Relaxed structures: phosphorene on Bi2Te2S

In the stack, the two sheets are strained by up to about 3% to share a cell.

The stack (Bi16P32S8Te16), relaxed in r2SCAN+rVV10:
72
Lattice="11.0421 0 0 1.8373 11.0971 0 0 0 26.6752" pbc="T T F"
Te 11.042 0.026 6.977
Te 7.131 1.413 6.976
Te 3.219 2.801 6.977
Te 10.351 4.187 6.976
Te 6.439 5.574 6.977
Te 2.529 6.963 6.976
Te 9.66 8.348 6.977
Te 5.748 9.736 6.977
Bi 4.755 0.919 8.77
Bi 0.842 2.309 8.767
Bi 7.972 3.694 8.768
Bi 4.063 5.08 8.769
Bi 11.193 6.469 8.769
Bi 7.282 7.856 8.769
Bi 3.371 9.241 8.766
Bi 10.501 10.629 8.769
S 2.381 0.462 10.529
S 9.505 1.85 10.523
S 5.596 3.237 10.522
S 1.683 4.622 10.522
S 8.819 6.011 10.527
S 4.907 7.399 10.523
S 12.033 8.781 10.526
S 8.122 10.175 10.521
Bi 11.042 0.005 12.278
Bi 7.137 1.394 12.278
Bi 3.217 2.776 12.276
Bi 10.353 4.167 12.285
Bi 6.442 5.554 12.272
Bi 2.526 6.942 12.282
Bi 9.668 8.327 12.279
Bi 5.746 9.716 12.277
Te 4.753 0.903 14.068
Te 0.844 2.276 14.077
Te 7.97 3.674 14.079
Te 4.066 5.063 14.068
Te 11.192 6.45 14.084
Te 7.282 7.828 14.066
Te 3.37 9.219 14.078
Te 10.505 10.614 14.078
P 5.628 0.537 17.598
P 3.504 1.188 17.593
P 8.617 1.936 17.583
P 6.492 2.565 17.585
P 0.563 3.323 17.613
P 9.49 3.962 17.596
P 3.555 4.7 17.612
P 1.438 5.341 17.598
P 6.546 6.096 17.586
P 4.423 6.729 17.587
P 9.529 7.481 17.595
P 7.411 8.126 17.617
P 1.478 8.866 17.589
P 10.401 9.502 17.608
P 4.48 10.258 17.594
P 2.356 10.89 17.582
P 0.103 0.544 19.662
P 9.029 1.183 19.664
P 3.097 1.934 19.675
P 0.979 2.561 19.682
P 6.085 3.319 19.666
P 3.968 3.956 19.688
P 9.073 4.709 19.672
P 6.954 5.339 19.664
P 1.022 6.098 19.669
P 9.946 6.727 19.669
P 4.014 7.485 19.665
P 1.896 8.115 19.667
P 7.002 8.869 19.695
P 4.884 9.504 19.675
P 9.992 10.262 19.682
P 7.874 10.889 19.68
